Relaxed crystal structures

ScFe4P2 (P42/mnm), no spin, relaxed in r2SCAN:
{"group": "P4_2/mnm", "cell": {"a": 6.841, "c": 3.495}, "sites": [["Sc", "2b", 0, 0, 0.5], ["Fe", "8i", 0.0774, 0.3421, 0], ["P", "4g", 0.2221, 0.7779, 0]]}

ScCo4Si2 (P42/mnm), no spin, relaxed in r2SCAN:
{"group": "P4_2/mnm", "cell": {"a": 6.912, "c": 3.561}, "sites": [["Sc", "2b", 0, 0, 0.5], ["Co", "8i", 0.081, 0.3466, 0], ["Si", "4g", 0.224, 0.776, 0]]}

ScNb2B4 (Immm), relaxed in r2SCAN:
{"group": "Immm", "cell": {"a": 3.384, "b": 14.197, "c": 3.13}, "sites": [["Sc", "2c", 0.5, 0.5, 0], ["Nb", "4g", 0, 0.185, 0], ["B", "4g", 0, 0.3673, 0], ["B", "4h", 0, 0.4355, 0.5]]}

ScCr2B4 (Immm), relaxed in r2SCAN:
{"group": "Immm", "cell": {"a": 3.302, "b": 13.192, "c": 3.018}, "sites": [["Sc", "2c", 0.5, 0.5, 0], ["Cr", "4g", 0, 0.1866, 0], ["B", "4g", 0, 0.358, 0], ["B", "4h", 0, 0.4283, 0.5]]}

ScCr2B4 (Immm), no spin, relaxed in r2SCAN:
{"group": "Immm", "cell": {"a": 3.126, "b": 13.178, "c": 3.01}, "sites": [["Sc", "2c", 0.5, 0.5, 0], ["Cr", "4g", 0, 0.1899, 0], ["B", "4g", 0, 0.3566, 0], ["B", "4h", 0, 0.4264, 0.5]]}

ScV2B4 (Immm), relaxed in r2SCAN:
{"group": "Immm", "cell": {"a": 3.21, "b": 13.487, "c": 3.024}, "sites": [["Sc", "2c", 0.5, 0.5, 0], ["V", "4g", 0, 0.1885, 0], ["B", "4g", 0, 0.3595, 0], ["B", "4h", 0, 0.4297, 0.5]]}
